Relaxed surfaces of NiCuZn2 (P4/mmm)

Miller indices refer to the conventional cell with roughly a = 3.8 Å, c = 3.2 Å. A slab's termination, or an adsorbate's site, needn't be the most stable one. Unless it was free, the lattice is the bulk crystal's, which may come from another functional.

A (111) slab (7 Cu, 7 Ni and 14 Zn atoms), relaxed in r2SCAN:
28
Lattice="5.0556 0 0 2.231 4.5367 0 0 0 26.6859" pbc="T T F"
Zn 2.57 0.029 6.945
Zn 1.16 2.293 6.945
Cu 3.694 2.3 7.108
Ni 0.032 0.02 7.246
Cu 1.444 0.899 9.144
Ni 5.098 3.174 9.122
Zn 3.95 0.903 9.196
Zn 2.554 3.146 9.196
Zn 5.374 1.776 11.241
Zn 3.965 4.039 11.241
Ni 2.842 1.769 11.271
Cu 6.488 4.039 11.265
Ni 0.594 0.37 13.343
Zn 3.121 0.37 13.343
Zn 1.709 2.638 13.343
Cu 4.237 2.638 13.343
Cu 1.986 1.236 15.421
Zn 4.509 1.237 15.445
Zn 3.1 3.5 15.445
Ni 5.632 3.507 15.415
Zn 5.92 2.13 17.49
Zn 4.523 4.372 17.49
Cu 7.029 4.377 17.542
Ni 3.376 2.102 17.564
Ni 1.155 0.719 19.44
Cu 4.78 2.976 19.578
Zn 3.673 0.711 19.741
Zn 2.259 2.983 19.741

A (101) slab (12 Cu, 12 Ni and 24 Zn atoms), relaxed in r2SCAN:
48
Lattice="5.0556 0 0 0 7.5577 0 0 0 29.2018" pbc="T T F"
Zn 2.461 0 7.139
Ni 4.99 0 7.425
Zn 1.091 1.998 8.212
Zn 1.091 5.56 8.212
Cu 3.58 1.884 8.335
Cu 3.58 5.674 8.335
Zn 4.724 3.779 9.458
Ni 2.15 0 9.608
Ni 2.207 3.779 9.562
Zn 4.702 0 9.708
Cu 0.81 1.925 10.81
Zn 3.325 1.902 10.833
Cu 0.81 5.633 10.81
Zn 3.325 5.656 10.833
Zn 1.911 0 12.083
Ni 4.453 0 12.127
Zn 1.946 3.779 12.103
Ni 4.473 3.779 12.05
Zn 0.522 1.898 13.341
Cu 3.053 1.88 13.342
Zn 0.522 5.66 13.341
Cu 3.053 5.678 13.342
Ni 1.632 0 14.585
Zn 4.168 0 14.631
Ni 1.642 3.779 14.616
Zn 4.162 3.779 14.571
Cu 0.221 1.899 15.859
Zn 2.753 1.881 15.861
Cu 0.221 5.658 15.859
Zn 2.753 5.677 15.861
Zn 1.329 0 17.099
Zn 1.364 3.779 17.119
Ni 3.878 3.779 17.075
Ni 3.857 0 17.152
Cu 2.465 1.854 18.392
Zn 5.005 1.877 18.369
Cu 2.465 5.704 18.392
Zn 5.005 5.681 18.369
Zn 3.628 3.779 19.493
Ni 1.068 0 19.64
Ni 1.125 3.779 19.594
Zn 3.607 0 19.744
Cu 4.75 1.895 20.866
Cu 4.75 5.662 20.866
Zn 2.183 1.781 20.99
Zn 2.183 5.777 20.99
Ni 3.341 3.779 21.777
Zn 0.813 3.779 22.063
